Relaxed structures from a DFT study of (benzene)(1,3-cyclohexadiene)ruthenium adsorbed on hydroxylated α-Al2O3(0001), with 15.3 bridging OH per nm²

They can include metastable forms and reference structures, such as a clean host or a free molecule. Learned potentials proposed many of the starting structures, and made any amorphous part.

The free adsorbate (C12H14Ru), relaxed in r2SCAN+rVV10:
27
C12H14Ru
Ru 0.384 0.249 -0.127
C 2.158 1.323 -0.893
C 1.072 1.628 -1.753
C 0.308 0.579 -2.314
C 0.643 -0.778 -2.071
C 1.764 -1.066 -1.248
C 2.538 -0.028 -0.684
H 2.72 2.122 -0.426
H 0.78 2.657 -1.919
H -0.571 0.815 -2.9
H 0.049 -1.576 -2.492
H 2.004 -2.096 -1.015
H 3.368 -0.266 -0.032
C -1.547 -1.552 1.423
C -2.45 -0.497 0.773
C -1.644 0.739 0.423
C -0.718 1.282 1.372
C 0.118 0.305 1.984
C -0.127 -1.033 1.532
H -1.921 -1.83 2.418
H -1.543 -2.471 0.831
H -2.909 -0.892 -0.137
H -3.278 -0.225 1.441
H -2.165 1.462 -0.201
H -0.574 2.343 1.542
H 0.932 0.583 2.644
H 0.61 -1.777 1.827

A slab (Al49C12H35O84Ru), relaxed in r2SCAN+rVV10 with the first 35 atoms held:
181
Lattice="12.5758 0 0 -6.2879 10.891 0 0 0 28" pbc="T T F"
Al 0.001 0 5
Al 8.085 1.556 5
Al 3.594 3.112 5
Al -0.897 4.668 5
Al 7.187 6.224 5
Al 2.696 7.78 5
Al -1.796 9.335 5
O 11.002 0.59 5.137
O 1.299 1.069 5.137
O 3.871 1.453 5.137
O 6.511 2.146 5.137
O 9.383 2.625 5.137
O -0.621 3.009 5.137
O 2.019 3.702 5.137
O 4.892 4.181 5.137
O 7.464 4.565 5.137
O -2.472 5.258 5.137
O 0.401 5.737 5.137
O 2.972 6.121 5.137
O 5.612 6.814 5.137
O -4.091 7.293 5.137
O -1.519 7.677 5.137
O 1.121 8.369 5.137
O 3.994 8.848 5.137
O 6.565 9.233 5.137
O -3.37 9.925 5.137
O -0.498 10.404 5.137
O 2.074 10.789 5.137
Al 5.391 1.038 6.002
Al 0.899 2.594 6.002
Al 8.984 4.149 6.002
Al 4.492 5.705 6.002
Al 0.001 7.261 6.002
Al -4.49 8.817 6.002
Al 3.594 10.373 6.002
Al 2.695 0.519 6.281
Al 10.78 2.075 6.281
Al 6.289 3.631 6.282
Al 1.797 5.187 6.281
Al -2.694 6.742 6.281
Al 5.39 8.299 6.281
Al 0.899 9.854 6.281
O 4.275 0.065 7.281
O 6.789 0.56 7.279
O 9.598 0.933 7.28
O -0.216 1.622 7.28
O 2.297 2.115 7.278
O 5.107 2.489 7.279
O 7.868 3.176 7.283
O 10.382 3.67 7.278
O 0.615 4.044 7.278
O 3.377 4.733 7.28
O 5.891 5.227 7.279
O 8.699 5.601 7.279
O -1.115 6.289 7.28
O 1.399 6.783 7.278
O 4.209 7.156 7.279
O 6.97 7.845 7.282
O -3.093 8.338 7.278
O -0.284 8.712 7.278
O 2.479 9.401 7.28
O 4.992 9.894 7.278
O -4.775 10.268 7.279
Al 2.696 7.778 8.149
Al -1.795 9.333 8.149
Al 0.001 -0.001 8.15
Al 8.086 1.553 8.154
Al 3.595 3.111 8.151
Al -0.897 4.667 8.15
Al 7.187 6.222 8.152
Al 5.388 1.038 8.611
Al 0.896 2.596 8.611
Al 8.98 4.149 8.612
Al 4.49 5.706 8.613
Al -0.001 7.261 8.611
Al -4.495 8.817 8.611
Al 3.59 10.373 8.612
O 8.36 0.121 9.465
O 11.186 0.478 9.467
O 1.112 0.965 9.465
O 3.869 1.679 9.462
O 6.692 2.032 9.475
O 9.196 2.52 9.468
O -0.623 3.232 9.464
O 2.203 3.59 9.467
O 4.707 4.077 9.467
O 7.463 4.789 9.466
O -2.29 5.145 9.467
O 0.214 5.63 9.463
O 2.97 6.344 9.461
O 5.797 6.701 9.47
O 8.298 7.189 9.468
O -1.522 7.9 9.461
O 1.304 8.259 9.467
O 3.809 8.742 9.464
O 6.565 9.456 9.467
O -3.191 9.81 9.47
O -0.683 10.298 9.464
Al 2.693 0.519 10.383
Al 10.781 2.074 10.388
Al 6.29 3.629 10.391
Al 1.798 5.185 10.391
Al -2.696 6.742 10.383
Al 5.391 8.296 10.391
Al 0.898 9.852 10.394
Al 12.553 0.019 10.72
Al 8.064 1.575 10.728
Al 3.57 3.135 10.721
Al -0.919 4.686 10.72
Al 7.165 6.244 10.724
Al 2.676 7.796 10.716
Al -1.815 9.353 10.717
O 6.946 0.442 11.621
H 4.819 0.621 11.599
O 9.608 1.1 11.568
O -0.421 1.542 11.627
O 2.445 2.001 11.61
H 0.33 2.159 11.648
O 5.109 2.656 11.578
O 7.663 3.097 11.632
O -2.045 3.558 11.611
O 0.62 4.214 11.57
O 3.167 4.653 11.627
O 6.042 5.11 11.614
O 8.708 5.773 11.572
O -1.313 6.217 11.614
O 1.54 6.672 11.592
H -0.559 6.833 11.601
O 4.214 7.321 11.567
O 6.763 7.764 11.632
O -2.928 8.223 11.627
O -0.28 8.892 11.579
O 2.284 9.323 11.617
O 5.139 9.779 11.608
H 3.04 9.934 11.637
O -4.772 10.442 11.583
O -2.215 10.889 11.601
H 8.416 3.711 11.655
H 3.913 5.276 11.656
H 7.513 8.382 11.664
H 7.341 0.126 12.438
H 2.841 1.729 12.441
H -1.652 3.276 12.44
H 6.442 4.829 12.44
H -2.484 7.913 12.423
H 5.523 9.498 12.442
H 9.779 1.348 12.476
H 5.255 2.955 12.475
H 0.794 4.459 12.479
H 8.867 6.054 12.473
H 1.868 6.42 12.459
H 4.373 7.56 12.479
H -0.175 9.124 12.507
H -4.652 10.774 12.473
H 1.618 8.476 13.606
H 5.443 0.511 13.7
H -0.337 6.789 13.729
H -2.722 9.785 13.679
C 1.245 8.089 14.549
C 5.142 0.031 14.623
C 0.166 7.155 14.618
C -2.216 9.995 14.614
Ru -0.421 8.987 15.551
C 5.839 0.287 15.826
H 6.697 0.947 15.823
H -3.374 8.599 15.801
C 1.68 8.558 15.83
C -2.589 9.345 15.813
H 2.359 9.409 15.818
H -1.201 6.32 16.043
C -0.266 6.87 15.952
H 2.864 7.072 16.84
H 1.119 5.55 16.938
C 0.748 6.579 17.04
C 1.902 7.586 16.971
C -1.929 9.652 17.037
C -0.86 10.566 17.046
H 1.981 8.146 17.906
H -2.211 9.14 17.947
H 0.252 6.629 18.013
H -0.321 10.763 17.962

A slab (Al49C12H35O84Ru), relaxed in r2SCAN+rVV10 with the first 35 atoms held:
181
Lattice="12.5758 0 0 -6.2879 10.891 0 0 0 28" pbc="T T F"
Al 0.001 0 5
Al 8.085 1.556 5
Al 3.594 3.112 5
Al -0.897 4.668 5
Al 7.187 6.224 5
Al 2.696 7.78 5
Al -1.796 9.335 5
O 11.002 0.59 5.137
O 1.299 1.069 5.137
O 3.871 1.453 5.137
O 6.511 2.146 5.137
O 9.383 2.625 5.137
O -0.621 3.009 5.137
O 2.019 3.702 5.137
O 4.892 4.181 5.137
O 7.464 4.565 5.137
O -2.472 5.258 5.137
O 0.401 5.737 5.137
O 2.972 6.121 5.137
O 5.612 6.814 5.137
O -4.091 7.293 5.137
O -1.519 7.677 5.137
O 1.121 8.369 5.137
O 3.994 8.848 5.137
O 6.565 9.233 5.137
O -3.37 9.925 5.137
O -0.498 10.404 5.137
O 2.074 10.789 5.137
Al 5.391 1.038 6.002
Al 0.899 2.594 6.002
Al 8.984 4.149 6.002
Al 4.492 5.705 6.002
Al 0.001 7.261 6.002
Al -4.49 8.817 6.002
Al 3.594 10.373 6.002
Al 2.696 0.519 6.281
Al 10.78 2.075 6.281
Al 6.289 3.631 6.281
Al 1.798 5.187 6.282
Al -2.694 6.742 6.281
Al 5.39 8.298 6.281
Al 0.899 9.854 6.281
O 4.276 0.066 7.28
O 6.789 0.559 7.278
O 9.597 0.933 7.279
O -0.217 1.621 7.281
O 2.297 2.116 7.279
O 5.106 2.489 7.279
O 7.868 3.178 7.28
O 10.382 3.671 7.278
O 0.615 4.045 7.279
O 3.377 4.733 7.283
O 5.89 5.227 7.278
O 8.699 5.601 7.278
O -1.114 6.289 7.28
O 1.399 6.783 7.279
O 4.208 7.157 7.279
O 6.97 7.845 7.28
O -3.092 8.339 7.277
O -0.283 8.712 7.278
O 2.479 9.401 7.282
O 4.992 9.894 7.278
O -4.775 10.268 7.278
Al -1.795 9.334 8.149
Al -6.287 10.889 8.149
Al 8.085 1.556 8.15
Al 3.595 3.11 8.154
Al -0.897 4.667 8.151
Al 7.187 6.223 8.15
Al 2.696 7.778 8.152
Al 5.387 1.038 8.612
Al 0.897 2.594 8.611
Al 8.98 4.152 8.611
Al 4.489 5.705 8.612
Al -0.002 7.262 8.612
Al -4.492 8.818 8.611
Al 3.59 10.373 8.611
O 8.361 0.122 9.466
O 11.182 0.475 9.47
O 1.114 0.964 9.464
O 3.869 1.678 9.465
O 6.694 2.034 9.467
O 9.196 2.521 9.464
O -0.623 3.235 9.462
O 2.201 3.588 9.475
O 4.705 4.076 9.468
O 7.461 4.789 9.464
O -2.289 5.147 9.467
O 0.216 5.633 9.467
O 2.972 6.345 9.466
O 5.795 6.702 9.467
O 8.298 7.186 9.463
O -1.522 7.9 9.461
O 1.306 8.257 9.47
O 3.808 8.746 9.468
O 6.563 9.456 9.462
O -3.188 9.815 9.467
O -0.681 10.298 9.463
Al 2.695 0.517 10.393
Al 10.777 2.075 10.383
Al 6.29 3.631 10.388
Al 1.799 5.186 10.391
Al -2.693 6.742 10.391
Al 5.389 8.299 10.384
Al 0.901 9.852 10.39
Al 12.558 0.019 10.717
Al 8.061 1.576 10.72
Al 3.574 3.132 10.727
Al -0.921 4.691 10.721
Al 7.165 6.243 10.72
Al 2.674 7.8 10.725
Al -1.814 9.352 10.715
O 6.935 0.444 11.608
H 4.839 0.6 11.635
O 9.6 1.107 11.582
O -0.418 1.555 11.6
O 2.458 1.998 11.621
H 0.326 2.18 11.595
O 5.117 2.656 11.568
O 7.664 3.098 11.627
O -2.046 3.558 11.609
H 8.415 3.715 11.648
O 0.618 4.212 11.578
O 3.172 4.654 11.632
O 6.04 5.115 11.611
O 8.704 5.771 11.571
O -1.324 6.209 11.627
O 1.551 6.666 11.614
O 4.217 7.329 11.572
O 6.771 7.774 11.615
O -2.95 8.229 11.592
H 7.525 8.39 11.602
O -0.277 8.877 11.566
O 2.272 9.321 11.631
O 5.156 9.781 11.627
O -4.771 10.449 11.58
O -2.206 10.88 11.615
H 3.925 5.268 11.654
H -0.578 6.833 11.656
H 3.023 9.938 11.663
H 7.321 0.162 12.441
H 2.859 1.678 12.434
H -1.651 3.286 12.441
H 6.433 4.833 12.44
H 1.951 6.384 12.44
H 5.593 9.477 12.429
H 9.72 1.439 12.473
H 5.288 2.906 12.476
H 0.763 4.51 12.476
H 8.878 6.018 12.479
H 4.377 7.606 12.474
H -2.623 7.978 12.459
H -0.116 9.115 12.479
H -4.663 10.687 12.507
H 0.998 2.104 13.646
H -2.836 10.052 13.611
H 11.667 0.523 13.722
H -4.834 8.416 13.73
C -0.375 0.752 14.637
C 0.715 1.654 14.589
C -4.326 8.772 14.62
C -3.221 9.675 14.554
Ru -4.863 10.621 15.55
H 2.318 2.576 15.718
H 4.216 0.071 15.828
C 1.449 1.932 15.765
C -2.776 10.131 15.836
C 11.852 0.14 15.864
H 4.766 10.3 15.895
H 6.853 7.979 16.04
C -4.771 8.5 15.953
H -1.641 8.602 16.84
C 1.062 1.361 17.012
H -3.435 7.14 16.952
C -3.772 8.182 17.046
C -2.584 9.149 16.975
C -0.023 0.468 17.06
H 1.633 1.571 17.906
H -2.482 9.703 17.912
H -4.27 8.254 18.016
H 5.998 10.879 17.993

A slab (Al49C12H35O84Ru), relaxed in r2SCAN+rVV10 with the first 35 atoms held:
181
Lattice="12.5758 0 0 -6.2879 10.891 0 0 0 28" pbc="T T F"
Al 0.001 0 5
Al 8.085 1.556 5
Al 3.594 3.112 5
Al -0.897 4.668 5
Al 7.187 6.224 5
Al 2.696 7.78 5
Al -1.796 9.335 5
O 11.002 0.59 5.137
O 1.299 1.069 5.137
O 3.871 1.453 5.137
O 6.511 2.146 5.137
O 9.383 2.625 5.137
O -0.621 3.009 5.137
O 2.019 3.702 5.137
O 4.892 4.181 5.137
O 7.464 4.565 5.137
O -2.472 5.258 5.137
O 0.401 5.737 5.137
O 2.972 6.121 5.137
O 5.612 6.814 5.137
O -4.091 7.293 5.137
O -1.519 7.677 5.137
O 1.121 8.369 5.137
O 3.994 8.848 5.137
O 6.565 9.233 5.137
O -3.37 9.925 5.137
O -0.498 10.404 5.137
O 2.074 10.789 5.137
Al 5.391 1.038 6.002
Al 0.899 2.594 6.002
Al 8.984 4.149 6.002
Al 4.492 5.705 6.002
Al 0.001 7.261 6.002
Al -4.49 8.817 6.002
Al 3.594 10.373 6.002
Al 2.695 0.519 6.28
Al 10.78 2.075 6.281
Al 6.289 3.631 6.281
Al 1.797 5.187 6.281
Al -2.694 6.742 6.281
Al 5.391 8.298 6.281
Al 0.898 9.854 6.28
O 4.275 0.066 7.279
O 6.789 0.56 7.277
O 9.598 0.933 7.279
O -0.217 1.621 7.282
O 2.296 2.115 7.278
O 5.106 2.489 7.278
O 7.869 3.177 7.281
O 10.382 3.671 7.279
O 0.614 4.045 7.279
O 3.377 4.733 7.281
O 5.891 5.226 7.279
O 8.7 5.6 7.28
O -1.115 6.289 7.282
O 1.399 6.782 7.278
O 4.208 7.155 7.278
O 6.97 7.844 7.281
O -3.092 8.337 7.278
O -0.284 8.711 7.278
O 2.477 9.4 7.28
O 4.992 9.895 7.278
O -4.776 10.268 7.278
Al 2.696 7.777 8.148
Al -1.796 9.335 8.148
Al 8.085 1.555 8.151
Al 3.594 3.11 8.151
Al -0.898 4.666 8.153
Al 7.188 6.221 8.153
Al -6.287 10.889 8.152
Al 5.388 1.039 8.61
Al 0.894 2.595 8.611
Al 8.98 4.149 8.614
Al 4.49 5.704 8.611
Al -0.003 7.261 8.612
Al -4.495 8.816 8.611
Al 3.59 10.373 8.611
O 8.358 0.122 9.461
O 11.183 0.476 9.473
O 1.109 0.964 9.465
O 3.866 1.676 9.46
O 6.694 2.034 9.467
O 9.198 2.52 9.468
O -0.623 3.233 9.466
O 2.201 3.59 9.467
O 4.704 4.074 9.467
O 7.461 4.787 9.466
O -2.289 5.146 9.471
O 0.213 5.633 9.469
O 2.97 6.344 9.462
O 5.796 6.7 9.468
O 8.298 7.187 9.468
O -1.52 7.9 9.468
O 1.298 8.254 9.473
O 3.81 8.741 9.46
O 6.563 9.456 9.465
O -3.189 9.811 9.463
O -0.684 10.299 9.461
Al 2.692 0.517 10.381
Al 10.781 2.074 10.391
Al 6.287 3.627 10.392
Al 1.797 5.186 10.385
Al -2.695 6.741 10.391
Al 5.393 8.296 10.386
Al 0.896 9.854 10.393
Al 12.553 0.02 10.725
Al 8.064 1.572 10.72
Al 3.569 3.132 10.723
Al -0.92 4.69 10.726
Al 7.163 6.24 10.725
Al 2.677 7.797 10.714
Al -1.82 9.352 10.713
O 6.938 0.445 11.605
H 4.818 0.62 11.586
O 9.604 1.099 11.574
O -0.421 1.542 11.63
O 2.443 2 11.608
O 5.109 2.653 11.566
O 7.664 3.095 11.627
O -2.043 3.555 11.614
O 0.622 4.216 11.57
O 3.17 4.655 11.626
O 6.035 5.11 11.607
H 3.929 5.262 11.647
O 8.705 5.767 11.57
O -1.322 6.211 11.634
O 1.559 6.671 11.623
O 4.216 7.325 11.567
O 6.765 7.764 11.628
O -2.945 8.227 11.61
H 7.521 8.375 11.649
O -0.289 8.902 11.601
O 2.285 9.329 11.593
O 5.146 9.776 11.62
H 3.027 9.957 11.597
O -4.767 10.435 11.568
O -2.216 10.885 11.605
H 0.334 2.154 11.651
H 8.415 3.713 11.652
H -0.571 6.827 11.668
H 2.829 1.726 12.444
H -1.647 3.269 12.44
H 1.986 6.353 12.423
H -2.545 7.947 12.437
H 5.564 9.474 12.431
H 7.266 0.192 12.476
H 9.742 1.37 12.481
H 5.264 2.862 12.488
H 0.791 4.472 12.476
H 6.398 4.83 12.451
H 8.87 6.021 12.478
H 4.38 7.577 12.475
H -0.197 9.284 12.478
H -4.6 10.698 12.473
H 1.364 8.423 13.566
H 5.009 0.396 13.652
H 7.009 2.036 13.712
H 3.235 10.024 13.82
C 1.575 8.838 14.543
C 5.421 0.772 14.581
C 6.528 1.674 14.617
C 2.651 9.745 14.689
Ru 0.793 10.717 15.545
H -0.067 7.845 15.55
C 0.786 8.5 15.668
C 5.003 0.319 15.873
C 6.998 1.95 15.94
H -1.989 10.379 15.88
H 7.951 2.473 16.007
C 2.923 10.314 15.954
H 9.996 0.162 16.057
H 3.886 1.837 16.912
C 4.838 1.298 17.017
H 5.674 3.312 16.95
C 1.098 9.027 16.953
C 6.019 2.274 17.051
C 2.164 9.932 17.099
H 0.479 8.777 17.805
H 4.771 0.742 17.956
H 6.537 2.218 18.012
H 2.375 10.374 18.064

A slab (Al49C12H35O84Ru), relaxed in r2SCAN+rVV10 with the first 35 atoms held:
181
Lattice="12.5758 0 0 -6.2879 10.891 0 0 0 28" pbc="T T F"
Al 0.001 0 5
Al 8.085 1.556 5
Al 3.594 3.112 5
Al -0.897 4.668 5
Al 7.187 6.224 5
Al 2.696 7.78 5
Al -1.796 9.335 5
O 11.002 0.59 5.137
O 1.299 1.069 5.137
O 3.871 1.453 5.137
O 6.511 2.146 5.137
O 9.383 2.625 5.137
O -0.621 3.009 5.137
O 2.019 3.702 5.137
O 4.892 4.181 5.137
O 7.464 4.565 5.137
O -2.472 5.258 5.137
O 0.401 5.737 5.137
O 2.972 6.121 5.137
O 5.612 6.814 5.137
O -4.091 7.293 5.137
O -1.519 7.677 5.137
O 1.121 8.369 5.137
O 3.994 8.848 5.137
O 6.565 9.233 5.137
O -3.37 9.925 5.137
O -0.498 10.404 5.137
O 2.074 10.789 5.137
Al 5.391 1.038 6.002
Al 0.899 2.594 6.002
Al 8.984 4.149 6.002
Al 4.492 5.705 6.002
Al 0.001 7.261 6.002
Al -4.49 8.817 6.002
Al 3.594 10.373 6.002
Al 2.696 0.519 6.281
Al 10.78 2.075 6.28
Al 6.289 3.631 6.281
Al 1.797 5.187 6.281
Al -2.694 6.743 6.281
Al 5.39 8.298 6.281
Al 0.899 9.854 6.281
O 4.276 0.066 7.282
O 6.79 0.559 7.278
O 9.597 0.933 7.279
O -0.217 1.621 7.281
O 2.298 2.116 7.278
O 5.106 2.489 7.279
O 7.868 3.177 7.28
O 10.382 3.671 7.277
O 0.615 4.045 7.278
O 3.376 4.733 7.282
O 5.89 5.227 7.278
O 8.699 5.601 7.278
O -1.114 6.289 7.28
O 1.399 6.783 7.279
O 4.208 7.157 7.28
O 6.97 7.845 7.281
O -3.092 8.338 7.278
O -0.283 8.712 7.28
O 2.479 9.401 7.282
O 4.992 9.894 7.278
O -4.774 10.268 7.278
Al 8.086 1.556 8.149
Al -0.897 4.667 8.149
Al -6.286 10.89 8.148
Al 3.595 3.11 8.152
Al 7.187 6.222 8.151
Al 2.696 7.778 8.153
Al -1.795 9.333 8.152
Al 5.387 1.037 8.611
Al 0.896 2.594 8.61
Al 8.981 4.151 8.61
Al 4.488 5.707 8.612
Al -0.002 7.262 8.613
Al -4.492 8.817 8.611
Al 3.59 10.373 8.612
O 8.363 0.122 9.469
O 11.18 0.476 9.472
O 1.116 0.962 9.46
O 3.869 1.677 9.465
O 6.694 2.033 9.465
O 9.197 2.521 9.463
O -0.623 3.234 9.46
O 2.201 3.588 9.473
O 4.704 4.077 9.466
O 7.46 4.788 9.461
O -2.288 5.147 9.465
O 0.217 5.632 9.465
O 2.971 6.345 9.466
O 5.795 6.702 9.468
O 8.298 7.187 9.466
O -1.521 7.9 9.464
O 1.305 8.258 9.471
O 3.808 8.745 9.468
O 6.563 9.456 9.462
O -3.186 9.813 9.468
O -0.683 10.3 9.468
Al 2.698 0.517 10.386
Al 10.778 2.075 10.393
Al 6.287 3.63 10.384
Al 1.799 5.187 10.391
Al -2.694 6.741 10.39
Al 5.391 8.298 10.386
Al 0.899 9.854 10.391
Al 12.559 0.018 10.714
Al 8.063 1.575 10.716
Al 3.571 3.132 10.725
Al -0.918 4.684 10.716
Al 7.164 6.244 10.723
Al 2.674 7.802 10.725
Al -1.818 9.354 10.725
O 6.937 0.448 11.611
H 4.827 0.597 11.649
O 9.595 1.122 11.601
O -0.409 1.55 11.593
O 2.452 1.998 11.62
H 0.333 2.178 11.595
O 5.115 2.657 11.569
O 7.667 3.105 11.613
O -2.042 3.559 11.605
H 8.413 3.729 11.599
O 0.621 4.214 11.574
O 3.173 4.655 11.63
O 6.039 5.112 11.61
O 8.705 5.767 11.566
O -1.314 6.211 11.618
O 1.551 6.668 11.614
H -0.564 6.83 11.642
O 4.216 7.328 11.57
O 6.764 7.768 11.626
O -2.947 8.222 11.607
H 7.523 8.376 11.648
O -0.276 8.879 11.569
O 2.272 9.323 11.633
O 5.152 9.784 11.623
O -4.766 10.438 11.567
O -2.217 10.877 11.628
H 3.928 5.267 11.65
H 3.023 9.939 11.668
H 7.335 0.166 12.438
H 2.871 1.694 12.43
H 6.427 4.838 12.444
H 1.948 6.381 12.44
H 5.576 9.471 12.426
H 9.693 1.501 12.478
H 5.281 2.919 12.474
H -1.708 3.313 12.476
H 0.748 4.498 12.48
H 8.857 5.981 12.487
H 4.384 7.585 12.476
H -2.583 7.943 12.45
H -0.111 9.13 12.477
H -4.602 10.691 12.475
H 11.335 0.759 13.645
H -1.902 5.252 13.62
H 0.64 2.365 13.747
H 8.689 3.597 13.722
C 11.589 1.213 14.595
C 9.136 4.019 14.615
C -2.341 4.93 14.559
C 0.094 2.126 14.652
Ru -1.731 3.13 15.547
H 9.998 0.262 15.721
C 10.855 0.923 15.769
C -1.811 5.27 15.845
H -0.861 5.802 15.84
C 0.419 2.752 15.876
H 1.205 3.496 15.909
C 8.781 3.627 15.946
H 8.085 2.793 16.026
H 7.703 5.199 16.946
H -3.085 6.672 16.866
C 11.222 1.509 17.013
C 8.658 4.663 17.044
C -2.736 5.638 16.987
C -0.286 2.422 17.071
H 10.643 1.295 17.903
H -2.172 5.615 17.924
H -0.034 2.908 18.003
H 8.623 4.156 18.012
